Relaxed crystal structures

CaY2S4 (Pnma), relaxed in r2SCAN:
{"group": "Pnma", "cell": {"a": 11.997, "b": 3.927, "c": 14.092}, "sites": [["Ca", "4c", 0.247, 0.25, 0.1633], ["Y", "4c", 0.0626, 0.25, 0.3861], ["Y", "4c", 0.0887, 0.25, 0.9024], ["S", "4c", 0.092, 0.25, 0.5771], ["S", "4c", 0.2972, 0.25, 0.8176], ["S", "4c", 0.3696, 0.25, 0.5363], ["S", "4c", 0.4623, 0.25, 0.2834]]}
